Relaxed surfaces of ScSnPd6 (Fm-3m)

Miller indices refer to the conventional cell with roughly a = 8.0 Å. A slab's termination, or an adsorbate's site, needn't be the most stable one. Unless it was free, the lattice is the bulk crystal's, which may come from another functional.

A (111) slab (12 Pd, 2 Sc and 2 Sn atoms), relaxed in RPBE with the first 8 atoms held:
16
Lattice="5.7401 0 0 -2.87 4.9711 0 0 0 21.9301" pbc="T T F"
Pd 0 1.649 6.227
Pd -1.442 4.147 6.227
Pd 1.442 4.147 6.227
Sc 2.87 1.657 6.298
Sn 0 0 8.543
Pd 2.87 0 8.543
Pd -1.435 2.486 8.543
Pd 1.435 2.486 8.543
Pd 1.428 0.824 10.873
Pd 4.313 0.824 10.873
Pd 2.87 3.323 10.873
Sc 0 3.314 10.992
Sn 2.87 1.657 13.149
Pd 0 1.658 13.195
Pd -1.434 4.142 13.195
Pd 1.434 4.142 13.195

A (111) slab with OH added as an adsorbate (1 H, 1 O, 12 Pd, 2 Sc and 2 Sn atoms), relaxed in RPBE with the first 8 atoms held:
18
Lattice="5.7401 0 0 -2.87 4.9711 0 0 0 21.9301" pbc="T T F"
Pd 0 1.663 6.25
Pd -1.43 4.14 6.25
Pd 1.43 4.14 6.25
Sn 2.87 1.657 6.265
Pd 1.435 0.829 8.543
Pd 4.305 0.829 8.543
Sc 0 3.314 8.543
Pd 2.87 3.314 8.543
Sn 0 0 10.892
Pd 2.87 0.016 10.867
Pd 1.449 2.477 10.867
Pd 4.291 2.477 10.867
Pd 0 1.658 13.136
Pd -1.434 4.142 13.136
Pd 1.434 4.142 13.136
Sc 2.87 1.657 13.584
O 2.87 1.657 15.444
H 2.87 1.657 16.407

A (111) slab (12 Pd, 2 Sc and 2 Sn atoms), relaxed in RPBE with the first 8 atoms held:
16
Lattice="5.7401 0 0 -2.87 4.9711 0 0 0 21.9301" pbc="T T F"
Pd 0 1.663 6.25
Pd -1.43 4.14 6.25
Pd 1.43 4.14 6.25
Sn 2.87 1.657 6.265
Pd 1.435 0.829 8.543
Pd 4.305 0.829 8.543
Sc 0 3.314 8.543
Pd 2.87 3.314 8.543
Sn 0 0 10.94
Pd 2.87 0.01 10.886
Pd 1.443 2.481 10.885
Pd 4.297 2.481 10.885
Sc 2.87 1.657 13.133
Pd 0 1.653 13.217
Pd -1.438 4.144 13.217
Pd 1.438 4.144 13.217
